Relaxed structures from a DFT study of the Σ83 (119)[1-10] symmetric tilt grain boundary in fluorite CoSi2

They can include metastable forms and reference structures, such as a clean host or a free molecule. Learned potentials proposed many of the starting structures, and made any amorphous part.

The cleaved cell (48 Co and 96 Si atoms, net moment 1.1 μB), relaxed in r2SCAN with forces of up to 0.19 eV/Å left:
144
Lattice="3.7587 0 0 1.8793 17.1215 0 0 0 41.4545" pbc="T T F"
Si 1.88 2.695 6.547
Co 1.88 12.175 6.451
Si 3.759 0.921 6.8
Si 3.759 16.146 7.141
Si 1.88 14.203 7.362
Co 1.88 4.759 7.487
Si 3.759 12.361 7.626
Si 1.88 10.52 7.936
Co 1.88 1.044 8.12
Si 3.759 8.617 8.325
Si 1.88 6.804 8.485
Co 3.759 14.461 8.622
Si 3.759 4.916 8.748
Si 1.88 3.135 9.072
Co 3.759 10.663 9.21
Si 3.759 1.212 9.412
Si 3.759 16.503 9.699
Co 3.759 6.989 9.84
Si 1.88 14.628 9.95
Si 3.759 12.759 10.205
Co 3.759 3.284 10.387
Si 1.88 10.896 10.533
Si 3.759 9.053 10.872
Co 1.88 16.671 10.993
Si 1.88 7.188 11.135
Si 3.759 5.329 11.419
Co 1.88 12.952 11.516
Si 1.88 3.485 11.722
Si 3.759 1.635 12.008
Co 1.88 9.272 12.151
Si 3.759 16.883 12.305
Si 1.88 15.011 12.577
Co 1.88 5.547 12.736
Si 3.759 13.157 12.866
Si 1.88 11.335 13.19
Co 1.88 1.833 13.318
Si 3.759 9.487 13.489
Si 1.88 7.613 13.757
Co 3.759 15.21 13.885
Si 3.759 5.74 14.069
Si 1.88 3.894 14.346
Co 3.759 11.551 14.525
Si 3.759 2.024 14.625
Si 1.88 0.162 14.886
Co 3.759 7.816 15.059
Si 1.88 15.425 15.157
Si 3.759 13.611 15.535
Co 3.759 4.093 15.691
Si 1.88 11.766 15.831
Si 3.759 9.874 16.117
Co 3.759 0.32 16.212
Si 1.88 8.015 16.357
Si 3.759 6.186 16.684
Co 1.88 13.918 16.89
Si 1.88 4.286 16.983
Si 3.759 2.392 17.193
Co 1.88 10.027 17.434
Si 1.88 0.537 17.471
Co 1.88 6.431 18.013
Si 1.88 15.968 17.981
Si 3.759 14.204 18.13
Si 1.88 12.101 18.32
Co 1.88 2.477 18.599
Si 3.759 10.273 18.788
Si 1.88 8.486 19.168
Si 3.759 6.698 19.34
Co 3.759 16.37 19.419
Si 1.88 4.719 19.459
Co 3.759 12.467 19.533
Si 3.759 2.883 19.63
Co 3.759 8.708 20.594
Co 3.759 4.893 20.727
Si 1.88 12.739 20.749
Si 3.759 14.429 20.735
Si 1.88 16.252 20.728
Si 1.88 1.428 20.839
Si 3.759 2.982 21.915
Si 1.88 8.561 21.928
Si 1.88 4.866 22.019
Si 3.759 6.767 22.006
Co 3.759 12.483 22.01
Co 3.759 16.382 22.016
Si 3.759 10.224 22.513
Co 1.88 2.667 22.963
Si 1.88 11.959 23.123
Si 3.759 14.299 23.302
Co 1.88 6.712 23.392
Si 1.88 16.01 23.472
Si 1.88 0.623 23.937
Co 1.88 9.809 23.884
Si 3.759 2.454 24.305
Si 1.88 4.446 24.494
Co 1.88 13.861 24.498
Si 3.759 6.273 24.763
Co 3.759 0.362 25.219
Si 1.88 8.012 25.253
Si 3.759 9.831 25.29
Si 1.88 11.703 25.572
Co 3.759 4.186 25.762
Si 3.759 13.61 25.878
Si 1.88 15.428 26.218
Si 1.88 0.196 26.535
Co 3.759 7.833 26.474
Si 3.759 2.078 26.817
Co 3.759 11.531 26.851
Si 1.88 3.928 27.11
Si 3.759 5.762 27.431
Co 3.759 15.23 27.507
Si 1.88 7.628 27.772
Si 3.759 9.523 28.002
Co 1.88 1.855 28.126
Si 1.88 11.348 28.228
Si 3.759 13.164 28.512
Co 1.88 5.551 28.736
Si 1.88 15.038 28.821
Si 3.759 16.888 29.129
Co 1.88 9.314 29.337
Si 3.759 1.63 29.438
Si 1.88 3.489 29.745
Co 1.88 12.982 29.868
Si 3.759 5.341 30.019
Si 1.88 7.213 30.33
Co 1.88 16.684 30.436
Si 3.759 9.075 30.635
Si 1.88 10.946 30.921
Co 3.759 3.273 31.036
Si 3.759 12.81 31.172
Si 1.88 14.654 31.458
Co 3.759 6.999 31.608
Si 3.759 16.506 31.793
Si 3.759 1.218 32.072
Co 3.759 10.735 32.231
Si 1.88 3.083 32.424
Si 3.759 4.938 32.582
Co 3.759 14.442 32.824
Si 1.88 6.751 32.962
Si 3.759 8.613 33.232
Co 1.88 1.029 33.32
Si 1.88 10.457 33.503
Si 3.759 12.375 33.718
Co 1.88 4.739 33.994
Si 1.88 14.146 33.955
Co 1.88 8.45 34.457
Si 3.759 4.555 35.004
